Relaxed structures from a DFT study of an adlayer of CH3CH(CH2)CH3 on Al/Co-terminated CoAl(110)

They can include metastable forms and reference structures, such as a clean host or a free molecule. Learned potentials proposed many of the starting structures, and made any amorphous part.

A slab (Al32C12Co32H27), relaxed in rev-vdW-DF2 with the first 32 atoms held:
103
Lattice="9.8332 0 0 -3.2777 9.2708 0 0 0 25" pbc="T T F"
Al 0 0 6
Co 2.458 0 6
Al 4.917 0 6
Co 7.375 0 6
Co -0.819 2.318 6
Al 1.639 2.318 6
Co 4.097 2.318 6
Al 6.555 2.318 6
Al -1.639 4.635 6
Co 0.819 4.635 6
Al 3.278 4.635 6
Co 5.736 4.635 6
Co -2.458 6.953 6
Al 0 6.953 6
Co 2.458 6.953 6
Al 4.917 6.953 6
Co 0.819 1.159 8.007
Al 3.278 1.159 8.007
Co 5.736 1.159 8.007
Al 8.194 1.159 8.007
Al 0 3.477 8.007
Co 2.458 3.477 8.007
Al 4.917 3.477 8.007
Co 7.375 3.477 8.007
Co -0.819 5.794 8.007
Al 1.639 5.794 8.007
Co 4.097 5.794 8.007
Al 6.555 5.794 8.007
Al -1.639 8.112 8.007
Co 0.819 8.112 8.007
Al 3.278 8.112 8.007
Co 5.736 8.112 8.007
Al -0.002 0.007 10.012
Al 4.91 0.004 9.991
Co -0.805 2.324 10.005
Co 4.093 2.332 9.997
Al 6.554 2.33 10.027
Co 0.815 4.62 10.005
Al 3.269 4.639 10.011
Co 5.724 4.631 9.999
Al 8.188 4.641 10.002
Co -2.46 6.967 10.009
Al -0.015 6.954 10.029
Co 2.461 6.953 9.993
Co -0.832 9.269 10.007
Co 4.099 9.267 9.995
Al 1.645 2.313 10.066
Al 4.894 6.965 10.051
Co 5.668 1.139 11.926
Co 0.818 8.187 11.931
Co 0.722 1.119 12.021
Al 8.077 1.248 12.026
Co 2.471 3.59 12.028
Co 7.382 3.599 12.005
Co 3.98 5.746 12.03
Co -0.934 5.756 12.008
Al 1.518 5.878 12.016
Al 6.434 5.874 11.993
Co 5.714 8.236 12.016
Al 3.233 1.199 12.081
Al 0.025 3.455 12.092
Al 4.944 3.459 12.095
Al -1.614 8.094 12.129
Al 3.263 8.118 12.122
C -1.227 4.36 13.665
C 3.696 4.37 13.685
H 5.82 8.623 13.744
C -2.884 8.865 13.702
H -1.256 5.492 13.816
H 0.394 0.701 13.941
H 2.639 3.991 13.871
H 7.536 4.076 13.884
H 3.582 5.476 13.895
H 0.513 3.189 14.416
H 5.479 3.228 14.375
H -2.237 7.06 14.725
H -0.212 8.56 14.668
C -0.346 3.774 14.818
C 4.612 3.781 14.807
H 3.456 1.962 15.003
H 0.832 5.604 15.037
H 5.76 5.617 15.033
C -2.345 8.134 14.973
H 8.231 2.002 15.064
C -0.991 8.656 15.442
C 3.847 2.764 15.646
H 2.203 0.448 15.716
C 8.667 2.811 15.674
C 0.246 4.905 15.659
C 5.186 4.912 15.655
H 5.469 7.903 15.796
H -0.558 5.486 16.142
H 4.374 5.481 16.14
C 6.466 8.248 16.111
H 2.995 3.24 16.16
H 7.836 3.344 16.165
H -0.654 8.107 16.335
H 9.652 0.025 16.438
H 4.498 2.302 16.404
H 0.904 4.509 16.448
H 5.851 4.525 16.443
H -0.542 2.355 16.458
H 6.777 7.647 16.981

A slab (Al32C12Co32H27), relaxed in rev-vdW-DF2 with the first 32 atoms held:
103
Lattice="9.8332 0 0 -3.2777 9.2708 0 0 0 25" pbc="T T F"
Al 0 0 6
Co 2.458 0 6
Al 4.917 0 6
Co 7.375 0 6
Co -0.819 2.318 6
Al 1.639 2.318 6
Co 4.097 2.318 6
Al 6.555 2.318 6
Al -1.639 4.635 6
Co 0.819 4.635 6
Al 3.278 4.635 6
Co 5.736 4.635 6
Co -2.458 6.953 6
Al 0 6.953 6
Co 2.458 6.953 6
Al 4.917 6.953 6
Co 0.819 1.159 8.007
Al 3.278 1.159 8.007
Co 5.736 1.159 8.007
Al 8.194 1.159 8.007
Al 0 3.477 8.007
Co 2.458 3.477 8.007
Al 4.917 3.477 8.007
Co 7.375 3.477 8.007
Co -0.819 5.794 8.007
Al 1.639 5.794 8.007
Co 4.097 5.794 8.007
Al 6.555 5.794 8.007
Al -1.639 8.112 8.007
Co 0.819 8.112 8.007
Al 3.278 8.112 8.007
Co 5.736 8.112 8.007
Co -0.806 2.313 9.984
Co 4.084 2.326 9.998
Al 6.557 2.328 10.02
Al -1.638 4.641 10.004
Co 0.821 4.637 10.019
Al 3.273 4.639 10.014
Co 5.732 4.645 9.997
Al -0.004 6.948 10.042
Co 2.455 6.943 10.004
Co -2.451 6.958 10.019
Al -3.274 9.267 10.01
Co -0.828 9.262 10.001
Al 1.634 9.268 9.988
Co 4.104 9.266 9.991
Al 1.651 2.304 10.052
Al 4.905 6.961 10.057
Co 5.692 1.112 11.926
Co 0.846 8.166 11.929
Co 0.733 1.09 12.017
Al 8.09 1.248 12.016
Al 0.056 3.4 12.01
Al 5.019 3.418 12.028
Co 2.527 3.53 12.031
Co 7.456 3.619 12.024
Co -0.902 5.733 12.038
Co 4.059 5.71 12.03
Al 6.467 5.862 12.042
Co 5.747 8.225 12.031
Al 3.249 1.175 12.097
Al 1.581 5.847 12.103
Al -1.587 8.086 12.129
Al 3.293 8.107 12.085
C -1.359 4.274 13.702
C 2.812 4.963 13.669
H -0.912 5.376 13.713
C -2.884 8.996 13.686
H 2.866 3.812 13.768
H 3.904 5.255 13.849
H 5.856 8.655 13.793
H 0.298 0.836 13.891
H -0.461 3.694 14.059
H 6.396 2.506 14.575
H -1.574 7.486 14.621
H 1.957 7.562 14.592
H 2.907 0.4 14.787
H 6.726 4.967 14.786
H 0.985 5.298 14.815
C -2.143 8.391 14.92
C 7.588 4.3 14.986
C 2.072 5.405 14.97
C 2.348 6.859 15.347
C 7.059 2.912 15.352
H 3.431 7.041 15.45
C 2.133 0.111 15.516
H 7.898 2.202 15.474
H 5.97 7.205 15.561
H 1.615 1.027 15.848
H 2.241 3.42 15.878
H -1.022 5.849 15.962
C 6.658 7.964 15.969
C 2.471 4.47 16.12
C -1.453 4.859 16.178
H 6.512 2.949 16.308
H 3.555 4.541 16.314
H 1.87 7.102 16.31
H 6.054 8.832 16.283
H -0.626 4.178 16.436
H -0.636 8.941 16.388
H 7.144 7.543 16.862
H 1.941 4.733 17.048
H 7.735 4.954 17.065

A slab (Al32C16Co32H36), relaxed in rev-vdW-DF2 with the first 32 atoms held:
116
Lattice="9.8332 0 0 -3.2777 9.2708 0 0 0 25" pbc="T T F"
Al 0 0 6
Co 2.458 0 6
Al 4.917 0 6
Co 7.375 0 6
Co -0.819 2.318 6
Al 1.639 2.318 6
Co 4.097 2.318 6
Al 6.555 2.318 6
Al -1.639 4.635 6
Co 0.819 4.635 6
Al 3.278 4.635 6
Co 5.736 4.635 6
Co -2.458 6.953 6
Al 0 6.953 6
Co 2.458 6.953 6
Al 4.917 6.953 6
Co 0.819 1.159 8.007
Al 3.278 1.159 8.007
Co 5.736 1.159 8.007
Al 8.194 1.159 8.007
Al 0 3.477 8.007
Co 2.458 3.477 8.007
Al 4.917 3.477 8.007
Co 7.375 3.477 8.007
Co -0.819 5.794 8.007
Al 1.639 5.794 8.007
Co 4.097 5.794 8.007
Al 6.555 5.794 8.007
Al -1.639 8.112 8.007
Co 0.819 8.112 8.007
Al 3.278 8.112 8.007
Co 5.736 8.112 8.007
Co 2.47 0.007 10.005
Co 7.383 0.007 10.002
Al 1.653 2.308 10.042
Co 4.093 2.308 10.002
Al 6.569 2.308 10.041
Co 9.012 2.304 10.005
Al -1.63 4.631 10.003
Co 0.828 4.643 10.002
Al 3.286 4.629 10.003
Co 5.748 4.643 10.005
Al 0.014 6.944 10.042
Co 2.456 6.94 10.006
Al 4.931 6.944 10.042
Co 7.371 6.943 10.002
Al -3.27 9.264 10.003
Al 1.648 9.266 10.003
Co 0.841 1.027 12.01
Co 5.751 1.036 12.006
Al 0.127 3.387 11.993
Al 5.044 3.388 11.992
Co 2.579 3.505 12.006
Co 7.506 3.502 12.01
Co -0.805 5.671 12.006
Co 4.118 5.663 12.01
Al -1.511 8.023 11.992
Al 3.404 8.022 11.993
Co 0.95 8.137 12.01
Co 5.857 8.14 12.006
Al 3.27 1.174 12.107
Al 8.178 1.163 12.107
Al 1.623 5.798 12.108
Al 6.547 5.809 12.107
C 4.492 0.296 13.664
C 9.416 0.308 13.664
C 2.861 4.944 13.664
C 7.769 4.931 13.664
H 0.688 0.613 13.759
H 5.569 0.604 13.847
H 7.843 3.787 13.761
H -0.987 5.239 13.847
H 3.967 5.249 13.758
H 1.287 8.423 13.763
H 2.923 3.827 13.852
H 6.2 8.461 13.851
H 8.151 1.828 14.646
H 1.603 6.468 14.649
H 2.644 0.994 14.651
H 5.921 5.623 14.654
H 4.455 2.816 14.791
H 0.473 4.167 14.816
H -2.107 7.45 14.792
H 3.752 8.794 14.815
C 3.694 0.765 14.922
C 8.717 0.917 14.922
C 6.972 5.397 14.924
C 2.165 5.554 14.924
H 0.686 1.983 15.523
C 4.315 2.015 15.533
C 1.192 4.564 15.549
C -2.243 6.648 15.534
H 3.971 6.612 15.527
H 0.011 7.989 15.549
C 4.469 9.195 15.548
H 6.574 3.348 15.552
H 5.304 1.769 15.949
H -1.253 6.405 15.948
C -0.066 1.316 15.962
H 1.749 3.711 15.967
C 6.955 4.285 15.977
C 3.217 5.948 15.965
H 5.028 8.345 15.967
C 0.394 8.924 15.975
H 0.453 0.42 16.341
H 7.976 4.099 16.349
H 3.732 5.049 16.342
H 1.415 8.735 16.349
H 7.179 0.389 16.37
H 3.693 2.407 16.353
H 0.626 5.03 16.372
H 6.968 7.038 16.355
H -0.529 1.834 16.818
H 6.32 4.558 16.835
H 2.756 6.466 16.821
H -0.241 9.199 16.833

A slab (Al32C16Co32H36), relaxed in rev-vdW-DF2 with the first 32 atoms held:
116
Lattice="9.8332 0 0 -3.2777 9.2708 0 0 0 25" pbc="T T F"
Al 0 0 6
Co 2.458 0 6
Al 4.917 0 6
Co 7.375 0 6
Co -0.819 2.318 6
Al 1.639 2.318 6
Co 4.097 2.318 6
Al 6.555 2.318 6
Al -1.639 4.635 6
Co 0.819 4.635 6
Al 3.278 4.635 6
Co 5.736 4.635 6
Co -2.458 6.953 6
Al 0 6.953 6
Co 2.458 6.953 6
Al 4.917 6.953 6
Co 0.819 1.159 8.007
Al 3.278 1.159 8.007
Co 5.736 1.159 8.007
Al 8.194 1.159 8.007
Al 0 3.477 8.007
Co 2.458 3.477 8.007
Al 4.917 3.477 8.007
Co 7.375 3.477 8.007
Co -0.819 5.794 8.007
Al 1.639 5.794 8.007
Co 4.097 5.794 8.007
Al 6.555 5.794 8.007
Al -1.639 8.112 8.007
Co 0.819 8.112 8.007
Al 3.278 8.112 8.007
Co 5.736 8.112 8.007
Co 2.467 0.006 10.002
Co 7.384 0.006 10.002
Al 1.65 2.308 10.041
Co 4.093 2.31 9.998
Al 6.567 2.308 10.041
Co 9.009 2.31 9.998
Al -1.63 4.633 10.006
Co 0.832 4.644 10.006
Al 3.287 4.633 10.006
Co 5.749 4.644 10.006
Al 0.01 6.942 10.048
Co 2.451 6.943 10.003
Al 4.927 6.942 10.047
Co 7.368 6.944 10.004
Al -3.271 9.264 10.003
Al 1.645 9.264 10.002
Co 0.826 1.02 12.007
Co 5.743 1.02 12.007
Al 0.121 3.386 11.986
Al 5.037 3.385 11.987
Co 2.573 3.509 12.01
Co 7.49 3.51 12.009
Co -0.81 5.659 12.017
Co 4.107 5.658 12.017
Al -1.524 8.02 11.996
Al 3.393 8.02 11.994
Co 0.926 8.146 12.012
Co 5.842 8.147 12.012
Al 3.266 1.18 12.086
Al 8.182 1.18 12.085
Al 1.631 5.814 12.116
Al 6.547 5.815 12.117
C 4.516 0.344 13.678
C 9.433 0.351 13.68
C 2.878 4.918 13.702
C 7.792 4.916 13.701
H 2.827 3.774 13.796
H 7.749 3.771 13.793
H 1.132 8.488 13.835
H 6.046 8.497 13.842
H 0.704 0.505 13.865
H 5.619 0.502 13.868
H -0.95 5.118 13.906
H 3.971 5.113 13.903
H 2.844 1.551 14.508
H 7.773 1.578 14.505
H -2.105 7.532 14.635
H 2.827 7.541 14.621
H 0.059 2.902 14.674
H 4.949 2.896 14.685
H 1.066 5.729 14.678
H 5.972 5.711 14.673
C 3.777 1.059 14.857
C 8.702 1.077 14.856
C 2.12 5.497 14.938
C 7.025 5.483 14.937
C -0.212 2.146 15.429
C 4.684 2.133 15.436
C -2.139 6.761 15.418
C 2.799 6.774 15.408
H -0.468 8.511 15.557
H 4.429 8.549 15.568
H -1.101 6.536 15.712
H 3.839 6.545 15.692
H 0.722 1.674 15.778
H 5.623 1.67 15.784
H 1.831 3.502 15.81
H 6.745 3.482 15.792
C 3.386 0.079 15.96
C 8.3 0.108 15.964
C 2.114 4.515 16.116
C 7.017 4.494 16.108
H 4.215 2.637 16.292
H -0.674 2.659 16.283
H 2.291 7.197 16.287
H 7.175 7.178 16.294
H 1.007 8.944 16.451
H 5.917 8.96 16.451
H 3.117 4.468 16.567
H 8.017 4.45 16.567
H 2.777 0.579 16.731
H 7.704 0.621 16.737
H 1.41 4.849 16.896
H 6.305 4.817 16.886

A slab (Al32C16Co32H36), relaxed in rev-vdW-DF2 with the first 32 atoms held:
116
Lattice="9.8332 0 0 -3.2777 9.2708 0 0 0 25" pbc="T T F"
Al 0 0 6
Co 2.458 0 6
Al 4.917 0 6
Co 7.375 0 6
Co -0.819 2.318 6
Al 1.639 2.318 6
Co 4.097 2.318 6
Al 6.555 2.318 6
Al -1.639 4.635 6
Co 0.819 4.635 6
Al 3.278 4.635 6
Co 5.736 4.635 6
Co -2.458 6.953 6
Al 0 6.953 6
Co 2.458 6.953 6
Al 4.917 6.953 6
Co 0.819 1.159 8.007
Al 3.278 1.159 8.007
Co 5.736 1.159 8.007
Al 8.194 1.159 8.007
Al 0 3.477 8.007
Co 2.458 3.477 8.007
Al 4.917 3.477 8.007
Co 7.375 3.477 8.007
Co -0.819 5.794 8.007
Al 1.639 5.794 8.007
Co 4.097 5.794 8.007
Al 6.555 5.794 8.007
Al -1.639 8.112 8.007
Co 0.819 8.112 8.007
Al 3.278 8.112 8.007
Co 5.736 8.112 8.007
Co 2.468 0.006 10.002
Co 7.384 0.005 10.002
Al 1.651 2.307 10.041
Co 4.093 2.31 9.997
Al 6.568 2.308 10.041
Co 9.01 2.31 9.998
Al -1.629 4.633 10.006
Co 0.833 4.643 10.007
Al 3.287 4.633 10.006
Co 5.749 4.644 10.006
Al 0.011 6.941 10.047
Co 2.452 6.943 10.004
Al 4.927 6.942 10.048
Co 7.368 6.943 10.003
Al -3.271 9.264 10.003
Al 1.646 9.264 10.002
Co 0.827 1.02 12.008
Co 5.745 1.019 12.005
Al 0.121 3.385 11.989
Al 5.039 3.385 11.985
Co 2.575 3.507 12.009
Co 7.49 3.511 12.01
Co -0.807 5.659 12.016
Co 4.107 5.658 12.019
Al -1.523 8.02 11.993
Al 3.394 8.019 11.997
Co 0.926 8.144 12.011
Co 5.844 8.148 12.013
Al 3.268 1.179 12.086
Al 8.182 1.18 12.085
Al 1.632 5.812 12.12
Al 6.548 5.816 12.117
C 9.432 0.346 13.678
C 4.519 0.352 13.679
C 2.872 4.901 13.702
C 7.798 4.932 13.703
H 2.841 3.753 13.782
H 7.744 3.79 13.806
H 1.121 8.498 13.836
H 6.058 8.492 13.844
H 0.702 0.515 13.864
H 5.626 0.495 13.859
H -0.94 5.125 13.895
H 3.961 5.112 13.91
H 2.865 1.565 14.531
H 7.775 1.591 14.484
H -2.036 7.56 14.607
H 0.075 2.87 14.72
H 4.969 2.919 14.653
H 1.038 5.635 14.69
H 6.001 5.776 14.682
H 2.73 7.512 14.652
C 8.686 1.067 14.849
C 3.806 1.078 14.866
C 2.099 5.439 14.947
C 7.052 5.529 14.939
C 4.728 2.157 15.413
C 2.731 6.735 15.43
C -2.081 6.798 15.4
C -0.228 2.112 15.461
H 4.34 8.559 15.489
H -0.415 8.536 15.618
H 5.677 1.695 15.731
H 3.78 6.542 15.711
H -1.045 6.554 15.69
H 0.689 1.623 15.833
H 1.892 3.425 15.799
H 6.722 3.547 15.821
C 8.235 0.081 15.921
C 3.442 0.114 15.993
C 2.131 4.446 16.115
C 7.036 4.552 16.12
H -0.708 2.625 16.306
H 4.287 2.662 16.283
H 2.209 7.129 16.314
H 7.25 7.238 16.275
H 5.828 8.882 16.406
H 1.076 8.995 16.472
H 3.134 4.438 16.57
H 8.044 4.478 16.558
H 7.646 0.59 16.702
H 2.846 0.625 16.767
H 1.411 4.743 16.896
H 6.353 4.907 16.91

A slab (Al32C16Co32H36), relaxed in rev-vdW-DF2 with the first 32 atoms held:
116
Lattice="9.8332 0 0 -3.2777 9.2708 0 0 0 25" pbc="T T F"
Al 0 0 6
Co 2.458 0 6
Al 4.917 0 6
Co 7.375 0 6
Co -0.819 2.318 6
Al 1.639 2.318 6
Co 4.097 2.318 6
Al 6.555 2.318 6
Al -1.639 4.635 6
Co 0.819 4.635 6
Al 3.278 4.635 6
Co 5.736 4.635 6
Co -2.458 6.953 6
Al 0 6.953 6
Co 2.458 6.953 6
Al 4.917 6.953 6
Co 0.819 1.159 8.007
Al 3.278 1.159 8.007
Co 5.736 1.159 8.007
Al 8.194 1.159 8.007
Al 0 3.477 8.007
Co 2.458 3.477 8.007
Al 4.917 3.477 8.007
Co 7.375 3.477 8.007
Co -0.819 5.794 8.007
Al 1.639 5.794 8.007
Co 4.097 5.794 8.007
Al 6.555 5.794 8.007
Al -1.639 8.112 8.007
Co 0.819 8.112 8.007
Al 3.278 8.112 8.007
Co 5.736 8.112 8.007
Co 2.453 0.003 10.002
Al 4.905 0.007 9.999
Co 7.367 0.006 10.005
Al 9.823 0.011 10.046
Al 1.627 2.325 9.999
Co 4.089 2.324 10.005
Al 6.545 2.328 10.046
Co 9.008 2.32 10.002
Co 0.811 4.642 10.005
Al 3.267 4.646 10.046
Co 5.731 4.638 10.002
Al 8.182 4.642 9.999
Al -0.01 6.964 10.046
Co 2.453 6.956 10.002
Al 4.905 6.96 9.999
Co 7.367 6.96 10.005
Al 3.189 1.215 12.038
Co 5.618 1.18 12
Co 0.77 1.266 12.001
Al -0.089 3.532 12.038
Co 2.341 3.498 12
Co 7.326 3.584 12.001
Co -0.937 5.815 12
Co 4.048 5.902 12.001
Al 6.467 5.85 12.038
Co 5.618 8.133 12
Co 0.77 8.22 12.001
Al 3.189 8.168 12.038
Al 8.144 1.194 12.05
Al 4.866 3.512 12.05
Al 1.589 5.83 12.051
Al -1.689 8.148 12.05
H 5.337 0.876 13.717
C 2.057 2.037 13.656
H 2.059 3.194 13.717
C -1.222 4.353 13.655
H -1.219 5.511 13.716
C 5.335 6.672 13.656
H 5.336 7.829 13.717
C 2.056 8.989 13.656
H 0.962 1.786 13.82
H 7.516 4.104 13.82
H 4.24 6.421 13.82
H 0.96 8.741 13.82
H 8.832 1.784 14.746
H 5.558 4.103 14.748
H 2.276 6.419 14.747
H -0.999 8.739 14.748
H 3.854 1.484 14.768
H 0.574 3.799 14.769
H 7.132 6.119 14.768
H 3.851 8.434 14.769
C 2.778 1.6 14.968
C -0.502 3.916 14.967
C 6.057 6.236 14.968
C 2.776 8.551 14.968
C 2.212 0.282 15.489
C 8.766 2.597 15.488
C 5.491 4.918 15.489
C 2.209 7.233 15.488
H 1.149 0.414 15.742
H 6.185 1.345 15.682
H 7.703 2.729 15.741
H 2.91 3.666 15.68
H 4.428 5.05 15.74
H -0.37 5.981 15.682
H 1.146 7.365 15.74
H 6.189 8.301 15.68
C 5.935 0.346 16.067
C 2.659 2.667 16.066
C -0.621 4.982 16.067
C 5.938 7.303 16.066
H -0.547 2.272 16.403
H 6.01 4.594 16.405
H 2.729 6.908 16.404
H -0.545 9.228 16.404
H 4.915 0.382 16.478
H 1.64 2.703 16.477
H -1.641 5.019 16.477
H 4.918 7.34 16.476
H 6.624 0.121 16.898
H 3.348 2.443 16.897
H 0.068 4.757 16.898
H 6.626 7.079 16.897

A slab (Al32C20Co32H45), relaxed in rev-vdW-DF2 with the first 32 atoms held:
129
Lattice="9.8332 0 0 -3.2777 9.2708 0 0 0 25" pbc="T T F"
Al 0 0 6
Co 2.458 0 6
Al 4.917 0 6
Co 7.375 0 6
Co -0.819 2.318 6
Al 1.639 2.318 6
Co 4.097 2.318 6
Al 6.555 2.318 6
Al -1.639 4.635 6
Co 0.819 4.635 6
Al 3.278 4.635 6
Co 5.736 4.635 6
Co -2.458 6.953 6
Al 0 6.953 6
Co 2.458 6.953 6
Al 4.917 6.953 6
Co 0.819 1.159 8.007
Al 3.278 1.159 8.007
Co 5.736 1.159 8.007
Al 8.194 1.159 8.007
Al 0 3.477 8.007
Co 2.458 3.477 8.007
Al 4.917 3.477 8.007
Co 7.375 3.477 8.007
Co -0.819 5.794 8.007
Al 1.639 5.794 8.007
Co 4.097 5.794 8.007
Al 6.555 5.794 8.007
Al -1.639 8.112 8.007
Co 0.819 8.112 8.007
Al 3.278 8.112 8.007
Co 5.736 8.112 8.007
Co 2.47 0.001 9.989
Al 4.922 0.004 9.993
Co 7.382 0.01 10.007
Al 1.659 2.306 10.037
Co 4.086 2.332 10.018
Co 9.006 2.299 9.991
Al -1.631 4.625 9.989
Co 0.837 4.63 9.98
Co 5.739 4.647 10.027
Al 0.017 6.935 10.018
Co 2.468 6.949 10.005
Co 7.371 6.936 9.992
Al -3.27 9.261 9.987
Al 6.552 2.317 10.052
Al 3.301 4.646 10.093
Al 4.929 6.941 10.058
Co 0.864 1.004 11.968
Co 5.736 1.045 11.984
Al 0.114 3.367 11.963
Co 7.499 3.494 11.989
Co -0.786 5.662 11.97
Al 1.655 5.772 12.043
Al -1.507 8.002 11.975
Co 0.923 8.112 11.966
Al 3.398 8.052 12.017
Co 5.882 8.121 11.973
Al 3.279 1.143 12.073
Al 8.195 1.166 12.099
Co 2.477 3.486 12.106
Al 4.974 3.464 12.064
Al 6.587 5.801 12.126
Co 4.176 5.835 12.17
C 4.459 0.214 13.642
C 9.465 0.358 13.626
C 7.917 4.865 13.603
H 0.781 0.509 13.663
H 7.921 3.701 13.667
H 1.207 8.331 13.705
H 5.54 0.481 13.808
H -0.824 5.099 13.764
H 6.103 8.492 13.771
C 2.213 3.692 14.143
C 3.489 6.712 14.103
H 3.257 7.807 14.07
H 2.485 6.292 14.236
H 2.496 2.646 14.272
H 3.074 4.299 14.412
H 7.108 1.87 14.514
H 6.123 5.353 14.645
H -2.259 7.436 14.649
H 2.666 0.929 14.69
H 0.127 3.597 14.696
H 4.715 2.599 14.776
H 0.577 6.053 14.761
H 7.066 0.161 14.944
C 3.715 0.671 14.934
H -0.38 2.012 14.942
C 7.188 5.295 14.894
C 9.045 0.996 14.977
C 1.075 3.943 15.144
C 7.553 1.113 15.173
H 4.722 4.452 15.347
H 5.247 7.019 15.268
C -2.213 6.648 15.414
C 4.415 1.875 15.548
C 4.249 6.606 15.463
H -0.046 7.924 15.548
C 0.863 5.38 15.583
H -1.195 6.605 15.793
H 6.668 3.424 15.909
H 8.384 3.851 16.027
C 7.365 4.259 16.02
H 1.769 5.779 16.04
C 0.379 8.832 15.977
H 0.898 0.112 16.076
H 5.319 1.542 16.07
C 4.399 5.209 16.062
C 9.654 0.29 16.192
H 7.324 1.373 16.218
H 1.554 2.095 16.25
H 3.779 2.386 16.279
H 6.987 6.942 16.26
H 1.385 8.598 16.347
C 1.287 3.139 16.441
H 0.082 5.415 16.355
H 3.428 8.465 16.399
H 5.891 8.595 16.357
H 3.451 4.87 16.493
C 3.653 7.426 16.634
H -0.238 9.133 16.841
H 5.124 5.237 16.888
H 2.089 3.585 17.047
H 7.184 4.712 17.006
H 2.736 6.966 17.026
H 9.498 0.894 17.1
H 0.375 3.153 17.062
H 4.376 7.43 17.468

A slab (Al32C20Co32H45), relaxed in rev-vdW-DF2 with the first 32 atoms held:
129
Lattice="9.8332 0 0 -3.2777 9.2708 0 0 0 25" pbc="T T F"
Al 0 0 6
Co 2.458 0 6
Al 4.917 0 6
Co 7.375 0 6
Co -0.819 2.318 6
Al 1.639 2.318 6
Co 4.097 2.318 6
Al 6.555 2.318 6
Al -1.639 4.635 6
Co 0.819 4.635 6
Al 3.278 4.635 6
Co 5.736 4.635 6
Co -2.458 6.953 6
Al 0 6.953 6
Co 2.458 6.953 6
Al 4.917 6.953 6
Co 0.819 1.159 8.007
Al 3.278 1.159 8.007
Co 5.736 1.159 8.007
Al 8.194 1.159 8.007
Al 0 3.477 8.007
Co 2.458 3.477 8.007
Al 4.917 3.477 8.007
Co 7.375 3.477 8.007
Co -0.819 5.794 8.007
Al 1.639 5.794 8.007
Co 4.097 5.794 8.007
Al 6.555 5.794 8.007
Al -1.639 8.112 8.007
Co 0.819 8.112 8.007
Al 3.278 8.112 8.007
Co 5.736 8.112 8.007
Co 2.471 0.006 10.004
Co 7.389 0.013 10.04
Al 1.656 2.306 10.043
Co 4.094 2.315 10.011
Al 6.575 2.306 10.048
Co 9.013 2.287 10.014
Al -1.616 4.615 9.988
Co 0.842 4.644 10.019
Al 3.28 4.631 10.026
Co 5.751 4.624 9.977
Co -2.447 6.936 9.966
Al 0.022 6.936 10.047
Co 2.452 6.937 10.046
Al 4.918 6.948 9.963
Al -3.272 9.26 10.017
Al 1.65 9.265 10.01
Co 4.26 5.747 11.904
Co 5.812 7.967 11.884
Co 0.855 1.01 12.015
Co 5.797 1.059 11.992
Al 0.107 3.381 11.962
Al 5.017 3.431 12.013
Co 2.56 3.5 12.033
Co 7.509 3.474 11.995
Co -0.793 5.651 11.989
Al 6.651 5.731 12.017
Al -1.551 8.009 11.966
Co 0.917 8.119 12.005
Al 3.362 8.053 12.05
Al 3.287 1.181 12.083
Al 8.265 1.162 12.281
Al 1.646 5.772 12.255
C 4.475 0.41 13.646
H 4.479 6.044 13.637
C 4.415 7.187 13.649
H 0.957 0.482 13.686
H 5.595 0.611 13.73
C 7.794 4.953 13.703
H 2.514 3.527 13.842
H 7.744 3.82 13.804
H 5.492 7.436 13.8
H 1.158 8.546 13.8
C -0.14 0.753 13.928
H -0.955 5.163 13.894
C 2.224 4.632 13.984
H 6.042 9.031 14.165
H 3.164 5.058 14.333
H -2.019 7.532 14.336
H 4.688 3.082 14.591
H 5.927 5.587 14.593
H 7.071 0.415 14.766
H 2.851 1.406 14.758
H 0.337 4.064 14.837
H 0.354 6.585 14.797
H 2.602 7.392 14.797
C 3.888 1.065 14.941
C 6.983 5.568 14.889
H 0.783 2.317 14.951
H 7.97 2.588 15.024
C 3.679 7.499 14.987
C 0.045 1.559 15.23
C 1.23 4.615 15.168
C -2.401 6.988 15.215
C 4.724 2.277 15.345
H 5.776 1.985 15.466
C 3.965 8.894 15.503
C 0.743 5.981 15.629
H 6.61 7.57 15.635
C 8.671 2.279 15.804
H 5.01 8.949 15.807
H 4.111 5.508 15.885
H -0.041 8.468 15.868
H 1.502 0.123 16.024
H -1.604 6.982 15.967
C 3.853 0.071 16.105
H 6.619 3.779 16.134
H 1.534 6.546 16.129
H 2.23 2.927 16.175
C 6.997 4.801 16.22
C 4.072 6.57 16.15
H 4.375 2.697 16.3
H -0.834 3.168 16.35
H 1.58 8.979 16.339
C 0.67 0.736 16.368
C 1.811 3.911 16.406
H -0.055 5.848 16.374
H 3.375 9.114 16.403
H 8.115 1.665 16.526
H 5.056 6.854 16.544
H 8.004 4.771 16.654
H 9.769 0.067 16.841
H 2.611 4.514 16.853
H 6.357 5.331 16.941
H 3.446 0.543 17.013
H 3.361 6.687 16.984
H 1.035 1.403 17.164
H 1.038 3.781 17.181
